Relaxed crystal structures

ZnSnO3 (R-3), relaxed in r2SCANh:
{"group": "R-3", "cell": {"a": 5.281, "c": 14.031}, "sites": [["Zn", "6c", 0, 0, 0.1353], ["Sn", "6c", 0, 0, 0.3501], ["O", "18f", 0.0079, 0.3065, 0.2521]]}

SnSO3 (R-3), relaxed in r2SCANh:
{"group": "R-3", "cell": {"a": 4.913, "c": 28.37}, "sites": [["Sn", "6c", 0, 0, 0.1123], ["S", "6c", 0, 0, 0.2858], ["O", "18f", -0.0156, 0.2761, 0.2634]]}

CdSnO3 (R-3), relaxed in r2SCANh:
{"group": "R-3", "cell": {"a": 5.456, "c": 14.989}, "sites": [["Cd", "6c", 0, 0, 0.1345], ["Sn", "6c", 0, 0, 0.3457], ["O", "18f", 0.0312, 0.3133, 0.2571]]}
